Relaxed structures: Fm-3m NaCl(100) on Fm-3m KI(100)

8 cells of NaCl(100) on 5 of KI(100), with [010] along [01-3]; the film is strained by −0.1% and −0.1% in the plane and +0.3% along its normal. The learned potential PET-MAD placed the film on the substrate, for up to three pairs of terminations. DFT then relaxed up to 6 Å on each side of the interface, with the rest of the substrate held and the rest of the film rigid, and the same atoms of each slab alone.

The interface (56 Cl, 30 I, 30 K and 56 Na atoms), relaxed in r2SCAN+rVV10:
172
Lattice="4.9589 9.9177 0 -9.9177 4.9589 0 0 0 51.2" pbc="T T F"
I 0.001 0.001 6.79
K -2.477 2.482 6.824
I -4.957 4.96 6.79
I 0.001 4.96 6.79
K -7.436 7.441 6.824
K -2.477 7.441 6.824
K 2.482 7.441 6.824
I -4.957 9.918 6.79
I 0.001 9.919 6.79
K -2.477 12.399 6.824
I -2.483 2.48 10.312
K -9.906 4.968 10.296
K -4.947 4.968 10.296
K 0.012 4.968 10.296
I -7.442 7.439 10.312
I -2.483 7.439 10.312
I 2.476 7.439 10.312
K -4.947 9.927 10.296
K 0.012 9.927 10.296
I -2.483 12.398 10.312
I 0 0 13.81
K -2.479 2.479 13.81
I -4.959 4.959 13.81
I 0 4.959 13.81
K -7.438 7.438 13.81
K -2.479 7.438 13.81
K 2.479 7.438 13.81
I -4.959 9.918 13.81
I 0 9.918 13.81
K -2.479 12.397 13.81
K 0 0 17.316
I -2.479 2.479 17.316
K -4.959 4.959 17.316
K 0 4.959 17.316
I -7.438 7.438 17.316
I -2.479 7.438 17.316
I 2.479 7.438 17.316
K -4.959 9.918 17.316
K 0 9.918 17.316
I -2.479 12.397 17.316
K -2.509 2.476 20.773
I -4.98 4.963 20.823
I -0.029 4.95 20.822
K -7.47 7.426 20.81
K -2.502 7.44 20.814
K 2.432 7.437 20.811
I -4.993 9.92 20.783
I -0.043 9.927 20.82
I 4.917 9.909 20.83
K -2.515 12.412 20.812
I -2.521 2.459 24.193
K -5.037 9.937 24.25
K -0.011 4.876 24.343
K -4.933 5.026 24.336
I -7.425 7.393 24.289
I 2.338 7.371 24.29
I -2.502 7.514 24.302
K -0.128 9.982 24.324
I -2.603 12.47 24.296
K 4.842 9.863 24.361
Cl -5.218 9.986 27.437
Na 2.254 6.409 27.531
Na -6.613 7.535 27.511
Cl 0.833 3.951 27.557
Cl -7.772 5.04 27.646
Cl -4.162 6.156 27.587
Na -2.765 8.619 27.552
Cl 3.581 8.883 27.629
Na -3.873 12.432 27.575
Cl -0.248 7.53 27.661
Cl -1.413 11.078 27.667
Na -0.3 1.469 27.836
Na -1.65 5.091 27.819
Cl -2.808 2.588 27.894
Na -5.331 3.682 27.857
Na 1.083 9.978 27.885
Na 0.947 3.866 30.429
Na -7.745 5.049 30.446
Na -4.074 6.275 30.437
Cl 2.226 6.306 30.394
Cl -6.524 7.549 30.383
Cl -2.796 8.719 30.403
Na -5.244 9.992 30.381
Cl -3.981 12.449 30.411
Cl -0.272 1.363 30.522
Cl -5.292 3.784 30.534
Cl -1.554 5.075 30.513
Na -0.28 7.521 30.451
Na 3.492 8.765 30.451
Cl 0.982 9.975 30.548
Na -1.527 11.175 30.463
Na -2.78 2.575 30.563
Na -0.289 1.324 33.257
Cl -2.768 2.564 33.257
Na -5.248 3.803 33.257
Cl 0.951 3.803 33.257
Cl -7.727 5.043 33.257
Na -1.529 5.043 33.257
Cl -4.008 6.283 33.257
Na 2.19 6.283 33.257
Na -6.488 7.522 33.257
Cl -0.289 7.523 33.257
Na -2.768 8.762 33.257
Cl 3.43 8.762 33.257
Cl -5.248 10.002 33.257
Na 0.951 10.002 33.257
Cl -1.529 11.242 33.257
Na -4.008 12.481 33.257
Cl -0.289 1.324 36.041
Na -2.768 2.564 36.041
Cl -5.248 3.803 36.041
Na 0.951 3.803 36.041
Na -7.727 5.043 36.041
Cl -1.529 5.043 36.041
Na -4.008 6.283 36.041
Cl 2.19 6.283 36.041
Cl -6.488 7.522 36.041
Na -0.289 7.523 36.041
Cl -2.768 8.762 36.041
Na 3.43 8.762 36.041
Na -5.248 10.002 36.041
Cl 0.951 10.002 36.041
Na -1.529 11.242 36.041
Cl -4.008 12.481 36.041
Na -0.289 1.324 38.826
Cl -2.768 2.564 38.826
Na -5.248 3.803 38.826
Cl 0.951 3.803 38.826
Cl -7.727 5.043 38.826
Na -1.529 5.043 38.826
Cl -4.008 6.283 38.826
Na 2.19 6.283 38.826
Na -6.488 7.522 38.826
Cl -0.289 7.523 38.826
Na -2.768 8.762 38.826
Cl 3.43 8.762 38.826
Cl -5.248 10.002 38.826
Na 0.951 10.002 38.826
Cl -1.529 11.242 38.826
Na -4.008 12.481 38.826
Cl -0.286 1.323 41.597
Na -2.756 2.568 41.627
Cl -5.245 3.803 41.597
Na 0.963 3.808 41.627
Na -7.715 5.048 41.627
Cl -1.526 5.043 41.597
Na -3.996 6.287 41.627
Cl 2.193 6.282 41.597
Cl -6.485 7.522 41.597
Na -0.277 7.527 41.627
Cl -2.766 8.762 41.597
Na 3.442 8.767 41.627
Na -5.236 10.007 41.627
Cl 0.953 10.001 41.597
Na -1.517 11.246 41.627
Cl -4.005 12.481 41.597
Na -0.284 1.323 44.338
Na -5.243 3.802 44.338
Na -1.524 5.042 44.338
Na 2.195 6.282 44.338
Na -6.483 7.521 44.338
Na -2.764 8.761 44.338
Na 0.956 10.001 44.338
Na -4.003 12.48 44.338
Cl -2.765 2.561 44.446
Cl 0.954 3.801 44.446
Cl -7.724 5.041 44.446
Cl -4.005 6.28 44.446
Cl -0.285 7.52 44.446
Cl 3.434 8.76 44.446
Cl -5.244 9.999 44.446
Cl -1.525 11.239 44.446

The strained slab of Fm-3m NaCl(100) alone (56 Cl and 56 Na atoms), relaxed in r2SCAN+rVV10:
112
Lattice="4.9589 9.9177 0 -9.9177 4.9589 0 0 0 30.24" pbc="T T F"
Cl -2.766 2.566 6.722
Cl 0.952 3.805 6.719
Cl -7.726 5.043 6.722
Cl -4.007 6.283 6.721
Cl -0.289 7.523 6.72
Cl 3.433 8.764 6.722
Cl -5.247 10.002 6.718
Cl -1.528 11.242 6.72
Na -0.285 1.325 6.83
Na -5.245 3.803 6.826
Na -1.529 5.045 6.831
Na 2.194 6.286 6.831
Na -6.483 7.522 6.829
Na -2.765 8.763 6.83
Na 0.953 10.002 6.829
Na -4.005 12.484 6.83
Na -2.765 2.567 9.528
Na 0.95 3.805 9.526
Na -7.728 5.043 9.529
Na -4.007 6.285 9.527
Na -0.291 7.528 9.53
Na 3.431 8.764 9.529
Na -5.251 10.002 9.526
Na -1.528 11.245 9.53
Cl -0.29 1.328 9.563
Cl -5.248 3.804 9.562
Cl -1.53 5.048 9.565
Cl 2.187 6.285 9.562
Cl -6.49 7.524 9.563
Cl -2.771 8.765 9.562
Cl 0.951 10.002 9.561
Cl -4.012 12.483 9.563
Na -0.294 1.327 12.333
Cl -2.773 2.567 12.333
Na -5.253 3.807 12.333
Cl 0.946 3.807 12.333
Cl -7.732 5.046 12.333
Na -1.534 5.046 12.333
Cl -4.013 6.286 12.333
Na 2.185 6.286 12.333
Na -6.493 7.526 12.333
Cl -0.294 7.526 12.333
Na -2.773 8.766 12.333
Cl 3.425 8.765 12.333
Cl -5.253 10.005 12.333
Na 0.946 10.005 12.333
Cl -1.534 11.245 12.333
Na -4.013 12.485 12.333
Cl -0.294 1.327 15.118
Na -2.773 2.567 15.118
Cl -5.253 3.807 15.118
Na 0.946 3.807 15.118
Na -7.732 5.046 15.118
Cl -1.534 5.046 15.118
Na -4.013 6.286 15.118
Cl 2.185 6.286 15.118
Cl -6.493 7.526 15.118
Na -0.294 7.526 15.118
Cl -2.773 8.766 15.118
Na 3.425 8.765 15.118
Na -5.253 10.005 15.118
Cl 0.946 10.005 15.118
Na -1.534 11.245 15.118
Cl -4.013 12.485 15.118
Na -0.294 1.327 17.902
Cl -2.773 2.567 17.902
Na -5.253 3.807 17.902
Cl 0.946 3.807 17.902
Cl -7.732 5.046 17.902
Na -1.534 5.046 17.902
Cl -4.013 6.286 17.902
Na 2.185 6.286 17.902
Na -6.493 7.526 17.902
Cl -0.294 7.526 17.902
Na -2.773 8.766 17.902
Cl 3.425 8.765 17.902
Cl -5.253 10.005 17.902
Na 0.946 10.005 17.902
Cl -1.534 11.245 17.902
Na -4.013 12.485 17.902
Cl -0.291 1.327 20.674
Na -2.761 2.572 20.703
Cl -5.25 3.806 20.674
Na 0.958 3.811 20.703
Cl -1.531 5.046 20.674
Na -7.72 5.051 20.703
Na -4.001 6.291 20.703
Cl 2.188 6.286 20.674
Cl -6.49 7.525 20.674
Na -0.282 7.53 20.703
Cl -2.771 8.765 20.674
Na 3.437 8.77 20.703
Na -5.241 10.01 20.703
Cl 0.948 10.005 20.674
Na -1.522 11.25 20.703
Cl -4.01 12.484 20.674
Na -0.289 1.326 23.414
Na -5.248 3.806 23.414
Na -1.529 5.045 23.414
Na 2.19 6.285 23.414
Na -6.487 7.525 23.414
Na -2.768 8.764 23.414
Na 0.951 10.004 23.414
Na -4.008 12.483 23.414
Cl -2.77 2.564 23.522
Cl 0.949 3.804 23.522
Cl -7.729 5.044 23.522
Cl -4.009 6.284 23.522
Cl -0.29 7.523 23.522
Cl 3.429 8.763 23.522
Cl -5.249 10.003 23.522
Cl -1.53 11.242 23.522
